Relaxed point defects in Li2HgSiO4 (Pmn21)

Each is one defect in a periodic cell, named by the atoms that it adds and removes. Nearby atoms may have rearranged, and its site needn't be the most stable one. Unless it was free, the lattice is the bulk crystal's, which may come from another functional.

Li in place of one O atom (Hg8Li17O31Si8, charge +3), loosely relaxed in r2SCAN:
64
Lattice="6.5602 5.3109 -5.126 6.5602 -5.3109 -5.126 -6.5602 5.3109 -5.126" pbc="T T T"
O 6.49 4.022 -13.771
Li 8.263 3.598 -12.941
Si 3.282 6.337 -12.784
Li 4.912 3.598 -12.749
O 9.84 1.182 -11.222
O 3.281 6.519 -11.156
O 1.157 8.719 -10.952
O 7.943 3.558 -10.946
O 1.235 3.676 -10.88
O 5.327 3.675 -10.881
O 3.281 1.074 -10.731
O 6.64 0.52 -10.576
Li 1.293 1.853 -10.385
Li 5.269 1.853 -10.384
Li 8.198 1.688 -10.297
Hg 3.282 4.271 -10.293
Si 6.679 4.373 -10.265
Li 1.494 6.897 -10.322
Si 3.277 0.953 -8.992
O 6.632 -1.289 -8.645
O -0.144 4.227 -8.649
O 6.706 4.227 -8.649
O 3.281 -0.575 -8.49
O 1.995 1.84 -8.493
O 4.561 1.839 -8.495
O -1.98 1.749 -8.359
O 8.544 1.749 -8.36
O 2.001 6.992 -8.42
O 3.281 4.603 -7.991
O -1.993 7.015 -7.957
O 9.841 -0.608 -7.911
Li 4.859 -1.714 -7.815
Hg 0.022 0.896 -7.762
Hg 6.538 0.897 -7.762
Li 1.392 3.641 -7.834
Li 5.171 3.636 -7.837
Li -1.578 3.537 -7.669
Li 8.14 3.536 -7.67
Si 3.281 6.237 -7.711
Hg 0.091 6.364 -7.669
Li 8.21 -1.714 -7.623
Si -3.276 6.229 -7.327
Li 3.284 2.79 -7.143
O 5.18 -1.754 -5.82
O -1.157 3.409 -5.825
O 1.444 3.473 -5.799
O 5.116 3.472 -5.802
O 0.187 0.656 -5.518
O 6.373 0.656 -5.517
O 6.48 -4.792 -5.449
Hg -3.28 3.587 -5.335
Li 4.923 -3.624 -5.171
Li -1.493 1.586 -5.196
Si 6.443 -0.937 -5.139
Si 0.093 4.214 -5.145
Si 6.467 4.211 -5.146
Hg 3.28 4.539 -4.962
Hg 3.281 -1.31 -4.88
Li 1.435 1.849 -4.747
Li 5.124 1.85 -4.748
O -2 1.682 -3.293
O 1.997 1.702 -2.83
O 3.28 -0.665 -2.619
Hg -0.09 1.052 -2.543

Li in place of one O atom (Hg8Li17O31Si8, charge -1), loosely relaxed in r2SCAN:
64
Lattice="6.5602 5.3109 -5.126 6.5602 -5.3109 -5.126 -6.5602 5.3109 -5.126" pbc="T T T"
Li 4.789 3.463 -12.963
Li 8.332 3.463 -12.963
O 3.132 1.23 -11.309
O 9.994 1.227 -11.307
O 3.119 6.405 -11.252
O 5.199 3.407 -11.104
O 7.924 3.406 -11.101
O 1.295 3.534 -10.941
O 1.269 8.861 -10.917
O 6.562 0.664 -10.648
Si 6.561 4.074 -10.523
Li 4.836 1.662 -10.403
Li 8.288 1.662 -10.402
Hg 3.274 4.236 -10.288
Li 1.591 7.013 -10.312
Li 1.513 1.689 -10.129
Si -0.001 9.442 -10.016
O 0.001 0.421 -9.71
O 6.559 4.046 -8.933
O 6.561 -1.198 -8.722
O 0 4.202 -8.68
O 4.595 1.751 -8.463
O 8.529 1.752 -8.462
O 0 8.785 -8.547
O -2.063 6.969 -8.449
O 2.068 6.971 -8.448
O -1.998 1.812 -8.261
O 2.002 1.812 -8.261
O 3.289 -0.597 -8.134
O 9.833 -0.596 -8.132
O 3.438 4.709 -8.092
Si 3.304 1.009 -7.751
Si 9.821 1.011 -7.75
Hg 6.561 1.086 -7.807
Li -1.618 3.605 -7.791
Li 1.618 3.605 -7.791
Li 5.009 3.594 -7.811
Li 8.112 3.594 -7.811
Si 3.435 6.343 -7.821
Hg 0.002 6.435 -7.815
Li 4.878 -1.704 -7.741
Li 8.245 -1.701 -7.739
Hg 0.002 0.676 -7.141
O 3.446 1.093 -6.127
O -1.308 3.626 -5.863
O 1.306 3.625 -5.864
O 5.268 -1.779 -5.817
O 5.289 3.553 -5.792
O 6.562 0.598 -5.582
Li -2.009 1.919 -5.338
Li 2.009 1.916 -5.342
Hg -3.34 4.398 -5.274
Hg 3.338 4.396 -5.272
Hg 3.292 -1.076 -5.163
Si 6.56 -0.993 -5.175
Li 4.971 1.703 -5.187
Si -0.001 4.379 -5.215
Li 5.05 -3.623 -5.003
Li 0.003 2.208 -3.778
O -1.934 1.852 -3.461
O 1.94 1.858 -3.462
O 3.12 -0.6 -2.968
Si 3.129 1.034 -2.697
Hg 0.005 0.651 -1.992

Li in place of one O atom (Hg8Li17O31Si8, charge -3), loosely relaxed in r2SCAN:
64
Lattice="6.5602 5.3109 -5.126 6.5602 -5.3109 -5.126 -6.5602 5.3109 -5.126" pbc="T T T"
Li 4.881 3.53 -12.908
Li 8.214 3.546 -12.916
Si 3.437 6.414 -12.794
O 3.156 1.39 -11.26
O 9.94 1.304 -11.233
O 3.394 6.573 -11.15
O 5.289 3.373 -10.875
O 7.841 3.43 -10.834
O 1.293 3.659 -10.816
O 6.612 0.572 -10.675
Hg 3.389 4.376 -10.447
Li 8.342 1.668 -10.259
Li 1.715 7.15 -10.29
Li 4.782 1.571 -10.239
Li 1.592 1.716 -10.226
Si 6.541 4.027 -10.031
O -0.038 8.951 -8.805
O -0.069 4.249 -8.602
O 6.642 -0.996 -8.533
O 6.505 3.545 -8.49
O 8.647 1.722 -8.357
O -2.066 7.059 -8.398
O 2.018 7.063 -8.37
O 4.452 1.714 -8.313
O -1.923 2.021 -8.299
O 1.894 1.989 -8.322
Li 1.84 3.836 -8.158
O 3.419 4.829 -8.132
O 10.042 -0.514 -7.928
Li -1.935 3.867 -7.869
Li 4.914 -1.582 -7.78
O 3.077 -0.516 -7.829
Hg 6.559 1.251 -7.678
Li -0.055 2.62 -7.652
Li 4.771 3.518 -7.692
Li 8.269 3.521 -7.714
Si 3.381 6.427 -7.711
Hg -0.033 6.543 -7.733
Li 8.252 -1.608 -7.65
Si 3.089 1.105 -7.636
Hg -0.008 0.29 -7.392
O 3.086 1.333 -6.002
O 7.67 3.403 -5.995
O 5.265 -1.698 -5.79
O -0.021 3.083 -5.817
O 5.006 3.615 -5.816
O 6.533 -4.838 -5.445
O 6.488 0.692 -5.44
Hg 3.234 -0.925 -5.299
Hg -2.883 4.171 -5.256
Hg 2.87 4.199 -5.26
Li 4.775 1.809 -5.166
Si 6.456 4.117 -5.23
Li 4.943 -3.573 -5.096
Si 6.52 -0.904 -5.114
Li 1.345 1.681 -5.129
Li -1.426 1.784 -5.115
Si 0.424 4.387 -4.992
O -0.047 0.346 -4.723
O -1.917 1.916 -3.224
O 1.867 1.942 -3.247
O 3.047 -0.454 -3.022
Si 3.127 1.14 -2.599
Hg -0.019 0.789 -2.478

Li in place of one O atom (Hg8Li17O31Si8, charge +2, atomic moments summing to 0.7 μB), loosely relaxed in r2SCAN:
64
Lattice="6.5602 5.3109 -5.126 6.5602 -5.3109 -5.126 -6.5602 5.3109 -5.126" pbc="T T T"
O 6.487 4.001 -13.778
Li 8.243 3.564 -12.951
Si 3.281 6.318 -12.763
Li 4.915 3.582 -12.741
O 9.841 1.157 -11.229
O 3.281 6.512 -11.137
O 7.913 3.556 -10.995
O 1.136 8.716 -10.978
O 1.256 3.658 -10.869
O 5.306 3.658 -10.869
O 3.28 1.128 -10.683
O 6.679 0.507 -10.567
Li 1.267 1.836 -10.358
Li 5.294 1.836 -10.359
Li 8.28 1.788 -10.278
Hg 3.281 4.239 -10.284
Si 6.676 4.352 -10.277
Li 1.502 6.908 -10.316
Si 3.28 0.95 -8.968
O 6.633 -1.309 -8.651
O -0.136 4.198 -8.658
O 6.698 4.198 -8.658
O 3.28 -0.593 -8.51
O 1.992 1.818 -8.455
O 4.568 1.818 -8.455
O 1.999 6.959 -8.421
O -1.977 1.709 -8.336
O 8.538 1.709 -8.336
O 3.281 4.573 -7.979
O 9.841 -0.63 -7.888
O -1.994 7.015 -7.915
Li 4.878 -1.746 -7.825
Li 1.399 3.621 -7.825
Li 5.162 3.622 -7.826
Hg 0.01 0.884 -7.749
Hg 6.552 0.885 -7.748
Li -1.648 3.552 -7.744
Li 8.21 3.552 -7.744
Si 3.281 6.209 -7.713
Hg 0.084 6.335 -7.664
Li 8.206 -1.728 -7.615
O -3.28 4.654 -7.623
Si -3.279 6.227 -7.279
Li 3.283 2.758 -7.06
O 5.21 -1.756 -5.87
O -1.135 3.405 -5.852
O 1.468 3.445 -5.789
O 5.093 3.445 -5.791
O 0.153 0.646 -5.504
O 6.409 0.646 -5.504
O 6.442 -4.804 -5.441
Hg -3.28 3.608 -5.377
Hg 3.281 -0.569 -5.296
Li 4.842 -3.522 -5.153
Si 6.446 -0.959 -5.151
Li -1.501 1.597 -5.19
Si 0.112 4.193 -5.152
Si 6.449 4.193 -5.152
Hg 3.281 4.565 -4.942
Li 1.494 1.783 -4.754
Li 5.068 1.784 -4.754
O -1.998 1.648 -3.295
O 1.996 1.704 -2.79
Hg -0.082 1.025 -2.538

Li in place of one O atom (Hg8Li17O31Si8, charge -2, atomic moments summing to 0.8 μB), loosely relaxed in r2SCAN:
64
Lattice="6.5602 5.3109 -5.126 6.5602 -5.3109 -5.126 -6.5602 5.3109 -5.126" pbc="T T T"
Li 4.845 3.496 -12.891
Li 8.267 3.522 -12.911
Si 3.414 6.39 -12.757
O 3.149 1.376 -11.255
O 9.949 1.295 -11.233
O 3.359 6.551 -11.123
O 5.291 3.349 -10.898
O 7.841 3.42 -10.871
O 1.29 3.628 -10.799
O 6.602 0.587 -10.634
Hg 3.388 4.343 -10.425
Li 8.35 1.672 -10.267
Li 1.683 7.109 -10.287
Li 4.779 1.566 -10.243
Li 1.575 1.69 -10.233
Si 6.542 4.079 -10.124
O -0.026 9.048 -8.75
O -0.064 4.251 -8.593
O 6.639 -1 -8.508
O 6.514 3.818 -8.52
O -2.061 7.05 -8.39
O 2.021 7.055 -8.369
O 4.454 1.769 -8.298
O 8.663 1.763 -8.348
O 1.847 1.917 -8.263
O -1.866 1.93 -8.228
Li 1.842 3.81 -8.152
O 3.4 4.802 -8.118
O 10.012 -0.532 -7.905
Li -1.934 3.828 -7.855
Li 4.917 -1.601 -7.759
O 3.119 -0.519 -7.811
Hg 6.566 1.289 -7.695
Li 4.797 3.568 -7.667
Li 8.253 3.56 -7.691
Si 3.371 6.397 -7.707
Hg -0.026 6.52 -7.703
Li 8.243 -1.633 -7.623
Si 3.119 1.096 -7.606
Li -0.033 2.688 -7.614
Hg -0.003 0.319 -7.545
O 3.109 1.327 -5.98
O 7.623 3.366 -5.974
O 5.26 -1.728 -5.763
O -0.032 3.103 -5.813
O 4.993 3.626 -5.765
O 6.486 0.673 -5.456
O 6.544 -4.827 -5.44
Hg 3.233 -0.942 -5.281
Li 4.795 1.795 -5.16
Si 6.445 4.149 -5.222
Hg -2.912 4.156 -5.242
Hg 2.866 4.207 -5.242
Li 4.963 -3.598 -5.104
Si 6.519 -0.918 -5.109
O -0.059 0.393 -5.129
Li 1.387 1.725 -5.147
Li -1.473 1.814 -5.144
Si 0.416 4.395 -4.968
O 1.856 1.879 -3.254
O -1.899 1.857 -3.236
O 3.074 -0.485 -3.009
Hg -0.017 0.877 -2.555
Si 3.144 1.105 -2.589

Li in place of one Si atom (Hg8Li17O32Si7, charge -3), loosely relaxed in r2SCAN:
64
Lattice="6.5602 5.3109 -5.126 6.5602 -5.3109 -5.126 -6.5602 5.3109 -5.126" pbc="T T T"
O 6.559 4.214 -13.725
Li 4.967 3.598 -12.791
Li 8.152 3.598 -12.792
O 3.3 1.14 -11.201
O 9.821 1.141 -11.201
O 3.267 6.521 -11.221
O 1.389 3.422 -11.15
O 1.291 8.932 -10.914
O 5.258 3.622 -10.845
O 7.863 3.622 -10.845
O 6.561 0.593 -10.696
Li 4.99 1.745 -10.294
Li 8.13 1.744 -10.293
Li 1.648 1.782 -10.314
Hg 3.108 4.183 -10.316
Li 1.647 7.095 -10.261
Li 0 4.197 -10.209
Si 6.56 4.401 -10.232
Si 0 9.668 -10.216
O 6.559 -1.17 -8.689
O 6.56 4.303 -8.602
O 4.676 1.697 -8.353
O 8.445 1.698 -8.354
O -2.069 1.779 -8.405
O 2.07 1.78 -8.405
O 0 3.83 -8.346
O -1.991 7.11 -8.323
O 1.991 7.11 -8.323
O 3.254 -0.596 -8.063
O 9.865 -0.596 -8.063
O 3.32 4.708 -8.044
Hg 0 5.955 -7.988
Li 4.85 -1.739 -7.815
Li 8.27 -1.739 -7.816
Hg 0 1.339 -7.798
Li 4.993 3.552 -7.759
Li 8.128 3.552 -7.759
Si 3.342 1.015 -7.712
Si 9.78 1.015 -7.713
Li -1.721 3.572 -7.72
Li 1.72 3.572 -7.719
Si 3.275 6.317 -7.704
Hg 6.56 0.572 -7.309
O 3.295 1.209 -6.094
O 5.168 -1.888 -6.022
O -1.316 3.527 -5.77
O 1.317 3.528 -5.77
O 5.27 3.621 -5.789
O 0.001 0.678 -5.535
O 6.56 -4.659 -5.443
O 6.561 0.879 -5.257
Li 4.913 -3.529 -5.188
Hg 3.455 -1.131 -5.194
Li -1.66 1.694 -5.198
Li 1.661 1.694 -5.198
Hg -3.284 4.306 -5.168
Si 0 4.323 -5.189
Hg 3.285 4.305 -5.168
Li 4.914 1.784 -5.136
O -1.995 1.74 -3.286
O 1.995 1.739 -3.286
O 3.241 -0.602 -2.92
Si 3.286 1.006 -2.578
Hg -0.001 1.226 -2.512

Li in place of one Si atom (Hg8Li17O32Si7, charge -2, atomic moments summing to 0.9 μB), loosely relaxed in r2SCAN:
64
Lattice="6.5602 5.3109 -5.126 6.5602 -5.3109 -5.126 -6.5602 5.3109 -5.126" pbc="T T T"
O 6.56 4.233 -13.726
Li 4.962 3.598 -12.797
Li 8.158 3.598 -12.796
O 3.295 1.162 -11.197
O 9.827 1.163 -11.196
O 1.391 3.526 -11.156
O 3.285 6.51 -11.212
O 1.293 8.944 -10.911
O 5.261 3.592 -10.849
O 7.86 3.593 -10.848
Li 4.988 1.734 -10.286
Li 8.133 1.734 -10.286
Li 1.65 1.818 -10.347
Hg 3.156 4.195 -10.325
Li 1.698 7.133 -10.257
Li 0.001 4.167 -10.152
Si 6.56 4.383 -10.242
Si 0 9.683 -10.222
O 6.56 -1.131 -8.722
O 6.559 4.288 -8.612
O -2.073 1.791 -8.406
O 2.072 1.79 -8.406
O 4.711 1.645 -8.306
O 8.409 1.645 -8.303
O -0.002 3.87 -8.325
O -2.002 7.11 -8.327
O 2.003 7.111 -8.326
O 3.227 -0.604 -8.066
O 9.892 -0.604 -8.067
O 3.316 4.708 -8.032
Hg 0.001 6.036 -8.001
Li 4.822 -1.755 -7.845
Li 8.298 -1.755 -7.844
Hg -0.001 1.288 -7.837
Si 3.337 1 -7.701
Si 9.784 1 -7.701
Li 5.003 3.53 -7.749
Li 8.117 3.531 -7.748
Li -1.746 3.571 -7.702
Li 1.743 3.571 -7.703
Si 3.285 6.317 -7.698
Hg 6.56 0.413 -7.216
O 3.278 1.2 -6.085
O 5.171 -1.782 -6.031
O -1.322 3.511 -5.779
O 1.321 3.511 -5.78
O 5.269 3.632 -5.787
O 0 5.877 -5.692
O 0.001 0.655 -5.56
O 6.56 -4.637 -5.443
Li 4.912 -3.492 -5.221
Hg 3.405 -1.115 -5.199
O 6.562 0.93 -5.163
Li -1.649 1.685 -5.198
Li 1.65 1.685 -5.198
Hg -3.282 4.333 -5.17
Si 0 4.306 -5.228
Hg 3.283 4.332 -5.171
Li 4.865 1.822 -5.131
O -1.984 1.736 -3.28
O 1.985 1.736 -3.28
O 3.243 -0.603 -2.907
Si 3.276 1.005 -2.573
Hg 0.001 1.162 -2.544

Hg in place of one O atom (Hg9Li16O31Si8, charge +2), loosely relaxed in r2SCAN:
64
Lattice="6.5602 5.3109 -5.126 6.5602 -5.3109 -5.126 -6.5602 5.3109 -5.126" pbc="T T T"
O 6.58 4.1 -13.785
Li 4.945 3.556 -12.89
Li 8.218 3.551 -12.903
O 3.299 1.304 -11.279
O 9.771 1.114 -11.178
O 3.245 6.451 -11.197
O 1.277 3.528 -10.955
O 7.87 3.584 -10.96
O 5.239 3.476 -10.936
O 1.323 8.813 -10.939
O 6.498 0.545 -10.675
Li 1.665 1.78 -10.351
Li 1.486 6.956 -10.38
Li 4.936 1.676 -10.319
Li 8.173 1.659 -10.296
Hg 3.236 4.223 -10.274
Si 6.537 4.105 -10.223
Li 3.653 7.581 -9.778
O 6.591 -1.186 -8.626
O 0.004 4.08 -8.637
O 6.581 4.088 -8.62
O 2.084 7.025 -8.459
O -1.996 1.741 -8.368
O 2.053 1.721 -8.417
O 4.611 1.706 -8.401
O 8.548 1.729 -8.377
O -1.931 7.06 -8.439
O 3.316 -0.669 -8.12
Hg 0.046 1.079 -8.098
O 9.861 -0.64 -8.03
O 3.293 4.633 -8.027
Hg 0.05 6.29 -7.794
Li 4.971 -1.744 -7.714
Li 8.223 -1.721 -7.743
Si 3.333 0.937 -7.729
Hg 6.58 0.996 -7.745
Si 9.832 0.966 -7.702
Li 4.912 3.525 -7.728
Li 8.241 3.54 -7.726
Li -1.649 3.564 -7.705
Li 1.657 3.554 -7.729
Si 3.291 6.228 -7.658
O 3.334 1.076 -6.112
O 5.254 -1.831 -5.798
O 1.28 3.522 -5.809
O 5.263 3.51 -5.828
O -1.367 3.45 -5.677
O 6.575 -4.753 -5.494
O 6.518 0.554 -5.487
Hg -0.658 1.226 -5.469
Li 4.854 -3.621 -5.211
Li 4.948 1.686 -5.222
Li 1.96 1.868 -5.192
Si 6.566 4.236 -5.159
Hg -3.397 4.641 -5.236
Hg 3.316 -1.086 -5.134
Si 6.54 -1.05 -5.138
Si -0.019 4.268 -5.122
Hg 3.301 4.274 -5.138
O 2.022 1.766 -3.32
O -1.941 1.689 -3.145
O 3.299 -0.595 -2.885
Si 3.329 1.033 -2.647
Hg 0.113 1.04 -2.533

Hg in place of one O atom (Hg9Li16O31Si8, charge +4), loosely relaxed in r2SCAN:
64
Lattice="6.5602 5.3109 -5.126 6.5602 -5.3109 -5.126 -6.5602 5.3109 -5.126" pbc="T T T"
O 6.523 4.076 -13.745
Li 8.245 3.616 -12.923
Li 4.888 3.67 -12.783
O 9.841 1.106 -11.23
O 3.281 6.587 -11.242
O 7.948 3.609 -10.927
O 1.244 3.763 -10.926
O 5.317 3.763 -10.928
O 1.203 8.773 -10.927
O 3.28 1.125 -10.771
O 6.58 0.604 -10.541
Li 1.307 1.947 -10.445
Li 5.253 1.947 -10.444
Li 8.231 1.717 -10.319
Hg 3.281 4.324 -10.342
Si 6.668 4.416 -10.263
Li 1.491 6.907 -10.308
Si -0.012 9.624 -10.225
Si 3.28 0.935 -9.098
O 6.598 -1.236 -8.621
O 3.279 -0.604 -8.595
O -0.058 4.237 -8.648
O 6.616 4.235 -8.648
O 1.982 1.764 -8.519
O 4.577 1.765 -8.518
O -1.978 1.838 -8.409
O 8.539 1.838 -8.409
O 1.998 7.061 -8.416
O 9.84 -0.538 -8.057
O 3.279 4.669 -8.095
O -1.973 7.064 -7.943
Li 4.875 -1.695 -7.798
Si 9.84 1.076 -7.764
Li 1.584 3.632 -7.847
Li 4.974 3.63 -7.846
Li 8.231 -1.64 -7.655
Hg -0.067 0.963 -7.74
Hg 6.625 0.964 -7.742
Li -1.546 3.596 -7.708
Li 8.106 3.596 -7.709
Si 3.28 6.276 -7.737
Hg 0.135 6.312 -7.627
Si -3.28 6.286 -7.363
Hg 3.276 1.623 -6.395
O 5.174 -1.703 -5.803
O -1.202 3.462 -5.8
O 1.297 3.536 -5.821
O 5.264 3.537 -5.82
O 0.224 0.708 -5.506
O 6.338 0.707 -5.507
O 6.541 -4.706 -5.413
Hg -3.284 3.559 -5.398
Li 4.889 -3.593 -5.193
Li -1.491 1.597 -5.182
Hg 3.28 4.295 -5.201
Si 6.452 -0.895 -5.137
Si 0.013 4.314 -5.1
Hg 3.282 -1.189 -4.887
Li 1.243 1.998 -4.591
Li 5.315 1.996 -4.594
O -1.998 1.75 -3.29
O 1.972 1.753 -2.816
O 3.28 -0.616 -2.632
Hg -0.135 0.999 -2.5

Hg in place of one O atom (Hg9Li16O31Si8, charge -2), loosely relaxed in r2SCAN:
64
Lattice="6.5602 5.3109 -5.126 6.5602 -5.3109 -5.126 -6.5602 5.3109 -5.126" pbc="T T T"
O 6.579 3.967 -13.761
Li 4.893 3.526 -12.988
Li 8.217 3.526 -12.914
O 3.092 6.73 -11.366
O 3.239 1.26 -11.292
O 5.536 2.916 -11.329
O 9.974 1.373 -11.213
O 8.059 3.478 -11.007
O 1.31 3.583 -10.963
O 1.238 8.88 -10.981
O 6.678 0.602 -10.537
Li 8.354 1.612 -10.381
Si 6.608 3.515 -10.356
Li 4.835 1.554 -10.273
Hg 3.454 4.341 -10.286
Li 1.545 7.031 -10.302
Li 1.624 1.854 -10.245
Si -0.033 9.594 -10.21
Hg 5.776 5.803 -10.028
O 6.543 3.435 -8.78
O -0.014 4.164 -8.679
O 6.548 -1.181 -8.618
O 8.569 1.732 -8.562
O -1.955 6.969 -8.5
O 4.563 1.65 -8.365
O 1.997 1.758 -8.369
O -1.975 1.899 -8.433
O 1.917 7 -8.361
O 9.927 -0.515 -8.122
O 3.238 -0.643 -8.04
Li 4.931 -1.759 -7.761
Hg 6.633 1.036 -7.757
Si 9.875 1.111 -7.806
Li 4.834 3.534 -7.775
Li 8.208 3.489 -7.756
Li 1.614 3.58 -7.767
Li 8.231 -1.665 -7.729
Si 3.247 0.975 -7.689
Li -1.607 3.614 -7.71
O 3.228 4.716 -7.703
Hg -0.045 6.34 -7.676
Si 3.263 6.346 -7.678
Hg 0.017 0.911 -7.454
O 3.284 1.12 -6.07
O 5.316 -1.743 -5.87
O 1.216 3.515 -5.82
O 5.239 3.589 -5.814
O -1.415 3.761 -5.77
O 6.536 0.626 -5.526
O 6.601 -4.695 -5.242
Si 6.597 -0.98 -5.173
Li 4.93 1.737 -5.244
Li 1.805 1.855 -5.165
Hg 3.224 4.408 -5.235
Li 5.025 -3.535 -5.137
Hg 3.416 -1.069 -5.075
Li -2.436 2.358 -5.146
Si -0.021 4.311 -5.106
Hg -3.523 4.605 -5.146
O -2.18 1.879 -3.397
O 2.104 1.97 -3.34
O 3.149 -0.556 -2.914
Si 3.257 1.078 -2.676
Hg 0.095 0.84 -2.404

Hg in place of one O atom (Hg9Li16O31Si8, charge -4), loosely relaxed in r2SCAN:
64
Lattice="6.5602 5.3109 -5.126 6.5602 -5.3109 -5.126 -6.5602 5.3109 -5.126" pbc="T T T"
Li 4.934 3.616 -12.861
Li 8.087 3.632 -12.905
Si 3.315 6.328 -12.764
O 3.265 1.349 -11.168
O 9.82 1.255 -11.222
O 3.29 6.61 -11.156
O 1.403 8.767 -11.063
O 7.718 3.465 -11.047
O 1.297 3.581 -11.004
O 5.221 3.562 -10.926
O 6.518 0.628 -10.548
Li 1.539 1.753 -10.445
Li 4.943 1.763 -10.402
Li 8.217 1.772 -10.274
Hg 3.247 4.273 -10.315
Li 1.707 7.037 -10.285
Si 6.545 4.208 -10.209
O -0.085 8.948 -8.909
O 6.605 -1.25 -8.683
O 2.171 2.07 -8.749
O -0.015 4.128 -8.684
O 6.623 3.781 -8.638
O 4.675 1.675 -8.547
O 8.534 1.648 -8.365
O -2.082 1.808 -8.419
O 1.983 7.091 -8.393
O -1.961 7.008 -8.294
O 3.19 -0.509 -8.147
Si 3.232 1.112 -8.055
O 3.329 4.786 -8.069
Li 4.872 3.522 -7.867
Li 8.252 -1.707 -7.753
O 9.876 -0.607 -7.756
Li 8.323 3.507 -7.814
Li 1.613 3.587 -7.776
Li 4.943 -1.7 -7.741
Hg 6.565 1.13 -7.662
Li -1.626 3.517 -7.748
Si 3.289 6.383 -7.705
Hg 0.145 0.845 -7.576
Si -3.289 6.309 -7.623
Hg 0.076 6.255 -7.647
O 5.491 3.306 -6.158
O 1.111 3.545 -5.953
O 5.371 -1.878 -5.902
O -1.35 3.554 -5.778
Hg 3.258 1.791 -5.717
O 6.569 -4.872 -5.505
O 6.61 0.579 -5.455
Si 6.604 4.114 -5.319
Si 6.551 -1.047 -5.182
Hg -3.306 4.336 -5.235
Si -0.05 4.32 -5.159
Li 4.91 -3.585 -5.126
Hg 3.27 -0.884 -5.131
Li -1.695 1.736 -5.141
Hg 3.351 4.396 -5.093
O -0.157 0.532 -4.955
Li 0.931 2.006 -4.768
Li 5.595 2.01 -4.712
O 1.981 1.735 -3.204
O -2.018 1.868 -3.239
O 3.292 -0.622 -2.588
Hg -0.093 0.767 -2.589

Hg in place of one O atom (Hg9Li16O31Si8, charge +3, atomic moments summing to 0.8 μB), loosely relaxed in r2SCAN:
64
Lattice="6.5602 5.3109 -5.126 6.5602 -5.3109 -5.126 -6.5602 5.3109 -5.126" pbc="T T T"
O 6.584 4.113 -13.791
Li 4.943 3.558 -12.907
Li 8.225 3.55 -12.906
O 3.314 1.316 -11.27
O 9.782 1.103 -11.181
O 3.303 6.443 -11.183
O 1.272 3.52 -10.968
O 7.893 3.574 -10.958
O 5.232 3.517 -10.947
O 1.326 8.812 -10.94
O 6.512 0.548 -10.666
Li 1.678 1.782 -10.367
Li 1.489 6.951 -10.383
Li 8.199 1.63 -10.283
Li 4.937 1.671 -10.317
Si 6.558 4.021 -10.212
Hg 3.194 4.21 -10.248
Li 3.625 7.617 -9.761
O 6.584 -1.196 -8.622
O 0.003 4.08 -8.64
O 6.577 4.126 -8.623
O 2.085 7.017 -8.458
O -1.988 1.739 -8.364
O 2.038 1.706 -8.404
O 4.603 1.708 -8.403
O 8.553 1.727 -8.355
O -1.934 7.059 -8.442
Hg 0.037 1.107 -8.162
O 3.317 -0.675 -8.119
O 9.868 -0.644 -8.029
O 3.295 4.617 -8.026
Hg 0.045 6.284 -7.802
Li 4.96 -1.733 -7.712
Li 8.228 -1.711 -7.746
Si 3.333 0.929 -7.724
Hg 6.569 0.972 -7.74
Si 9.837 0.956 -7.696
Li 1.651 3.547 -7.717
Li 4.901 3.519 -7.721
Li 8.255 3.546 -7.716
Li -1.652 3.581 -7.695
Si 3.282 6.209 -7.659
O 3.335 1.066 -6.107
O 5.257 -1.838 -5.804
O 1.271 3.498 -5.8
O 5.266 3.521 -5.832
O -1.373 3.458 -5.678
O 6.591 -4.737 -5.503
O 6.522 0.551 -5.495
Hg -0.751 1.246 -5.496
Li 4.847 -3.617 -5.233
Li 4.953 1.689 -5.229
Li 1.982 1.868 -5.175
Si 6.57 4.242 -5.168
Hg -3.417 4.663 -5.223
Hg 3.352 -1.064 -5.108
Si 6.54 -1.053 -5.144
Si -0.016 4.269 -5.117
Hg 3.3 4.265 -5.142
O 2.02 1.758 -3.301
O -1.943 1.673 -3.157
O 3.296 -0.598 -2.869
Si 3.338 1.029 -2.633
Hg 0.094 1.109 -2.589

Hg in place of one O atom (Hg9Li16O31Si8, charge +1, atomic moments summing to 0.7 μB), loosely relaxed in r2SCAN:
64
Lattice="6.5602 5.3109 -5.126 6.5602 -5.3109 -5.126 -6.5602 5.3109 -5.126" pbc="T T T"
O 6.585 3.992 -13.803
Li 8.232 3.546 -12.901
Li 4.94 3.555 -12.889
O 3.294 1.321 -11.278
O 9.762 1.133 -11.184
O 3.23 6.452 -11.208
O 1.276 3.534 -10.958
O 7.877 3.573 -10.963
O 1.323 8.801 -10.962
O 5.245 3.483 -10.945
O 6.492 0.553 -10.669
Li 1.487 6.953 -10.382
Li 4.932 1.683 -10.32
Li 8.165 1.658 -10.293
Li 1.64 1.78 -10.336
Hg 3.236 4.231 -10.278
Si 6.547 4.081 -10.212
Li 3.679 7.583 -9.818
O 6.59 -1.178 -8.627
O 6.583 3.99 -8.617
O 0.001 4.093 -8.638
O 2.063 7.03 -8.468
O 4.619 1.712 -8.412
O 8.528 1.72 -8.388
O -2.039 1.785 -8.403
O 2.075 1.756 -8.443
O -1.928 7.063 -8.441
O 3.313 -0.652 -8.121
O 9.866 -0.627 -8.034
Hg 0.046 0.952 -7.984
O 3.291 4.651 -8.027
Hg 0.046 6.306 -7.797
Li 4.971 -1.737 -7.718
Li 8.216 -1.722 -7.746
Si 3.327 0.96 -7.747
Hg 6.573 1.008 -7.74
Si 9.833 0.988 -7.716
Li -1.633 3.546 -7.697
Li 1.64 3.54 -7.736
Li 4.9 3.522 -7.735
Li 8.254 3.531 -7.733
Si 3.278 6.25 -7.668
O 3.342 1.085 -6.125
O 5.257 -1.826 -5.804
O 1.284 3.539 -5.807
O 5.259 3.504 -5.847
O -1.358 3.447 -5.673
O 6.512 0.554 -5.487
O 6.578 -4.772 -5.446
Hg -0.588 1.214 -5.395
Li 4.868 -3.616 -5.198
Li 4.945 1.687 -5.223
Li 1.994 1.896 -5.193
Si 6.567 4.209 -5.164
Hg -3.41 4.65 -5.239
Hg 3.325 -1.083 -5.124
Si 6.54 -1.048 -5.136
Si -0.019 4.276 -5.12
Hg 3.313 4.304 -5.137
O 2.046 1.797 -3.333
O -1.982 1.736 -3.147
O 3.299 -0.582 -2.876
Si 3.325 1.049 -2.647
Hg 0.096 0.988 -2.515
